Relaxed structures from a DFT study of a free-standing 1.06 nm diameter [100] nanowire of RhSi (P213); 32 atoms per repeat

They can include metastable forms, forms that only their symmetry keeps from distorting, and reference structures, such as a clean host or a free molecule. Many lattices were held, and may come from another functional.

A wire (16 Rh and 16 Si atoms), relaxed in PBEsol:
32
Lattice="4.6857 0 0 0 21.4 0 0 -10.7 18.5329" pbc="T F F"
Si 0.745 4.106 5.746
Rh 1.578 6.347 5.707
Si 0.81 8.711 5.821
Rh 1.469 1.807 5.859
Si 3.929 6.33 6.336
Si 3.799 1.718 6.533
Rh 3.148 8.615 6.521
Rh 3.08 4.045 6.553
Rh 0.704 3.255 8.001
Si 1.613 5.492 7.952
Rh 0.764 7.724 7.973
Si 1.685 0.929 8.063
Si 1.807 10.003 8.112
Rh 4.026 0.922 8.789
Si 3.084 3.166 8.826
Rh 3.947 5.516 8.802
Si 3.133 7.826 8.812
Rh 4.155 9.978 8.776
Rh 1.739 1.801 10.289
Si 0.763 4.031 10.32
Rh 1.572 6.324 10.254
Si 0.652 8.843 10.44
Si 4.077 1.719 11.064
Rh 3.086 4.115 11.095
Si 3.912 6.424 11.104
Rh 2.961 8.665 11.069
Rh 0.723 3.198 12.547
Rh 0.648 7.751 12.552
Si 1.499 5.526 12.753
Si 2.964 7.675 13.239
Si 3.053 3.165 13.267
Rh 3.847 5.472 13.354

A wire (16 Rh and 16 Si atoms), relaxed in r2SCAN:
32
Lattice="4.6857 0 0 0 21.4 0 0 -10.7 18.5329" pbc="T F F"
Si 0.749 4.103 5.743
Rh 1.579 6.345 5.694
Rh 1.435 1.791 5.845
Si 0.82 8.713 5.804
Si 3.93 6.331 6.331
Si 3.767 1.704 6.531
Rh 3.081 4.036 6.541
Rh 3.16 8.628 6.505
Si 1.611 5.492 7.948
Rh 0.709 3.253 8
Rh 0.773 7.735 7.963
Si 1.696 0.921 8.055
Si 1.825 10.01 8.105
Rh 4.036 0.896 8.775
Si 3.091 3.156 8.823
Rh 3.94 5.524 8.797
Si 3.143 7.846 8.814
Rh 4.179 10.002 8.783
Rh 1.745 1.786 10.284
Si 0.768 4.024 10.324
Rh 1.564 6.323 10.262
Si 0.645 8.855 10.455
Si 4.087 1.712 11.051
Rh 3.093 4.108 11.102
Si 3.902 6.429 11.112
Rh 2.955 8.676 11.079
Rh 0.724 3.191 12.562
Rh 0.638 7.76 12.57
Si 1.488 5.53 12.767
Si 2.953 7.677 13.249
Si 3.05 3.17 13.279
Rh 3.836 5.475 13.375
